Relaxed crystal structures

MgRu2Si (Cmcm), relaxed in r2SCAN:
{"group": "Cmcm", "cell": {"a": 2.997, "b": 10.78, "c": 7.018}, "sites": [["Mg", "4c", 0, 0.025, 0.25], ["Ru", "8f", 0, 0.3602, 0.0223], ["Si", "4c", 0, 0.7689, 0.25]]}

Ni2PdSi (Cmcm), relaxed in r2SCAN:
{"group": "Cmcm", "cell": {"a": 3.496, "b": 8.314, "c": 6.639}, "sites": [["Ni", "8f", 0, 0.1421, 0.0565], ["Pd", "4c", 0, 0.4399, 0.25], ["Si", "4c", 0, 0.7311, 0.25]]}

YAu2Si (Cmcm), relaxed in r2SCAN:
{"group": "Cmcm", "cell": {"a": 4.152, "b": 10.369, "c": 7.067}, "sites": [["Y", "4c", 0, 0.0665, 0.25], ["Au", "8f", 0, 0.3644, 0.0498], ["Si", "4c", 0, 0.7804, 0.25]]}

BaLaSi2 (Cmcm), relaxed in r2SCAN:
{"group": "Cmcm", "cell": {"a": 4.662, "b": 15.072, "c": 6.759}, "sites": [["Ba", "4c", 0, 0.2216, 0.25], ["La", "4c", 0, 0.9518, 0.25], ["Si", "8f", 0, 0.4258, 0.5692]]}

NaCaSi2 (Cmcm), relaxed in r2SCAN:
{"group": "Cmcm", "cell": {"a": 4.471, "b": 13.209, "c": 6.5}, "sites": [["Na", "4c", 0, 0.2244, 0.25], ["Ca", "4c", 0, 0.9427, 0.25], ["Si", "8f", 0, 0.4159, 0.5688]]}
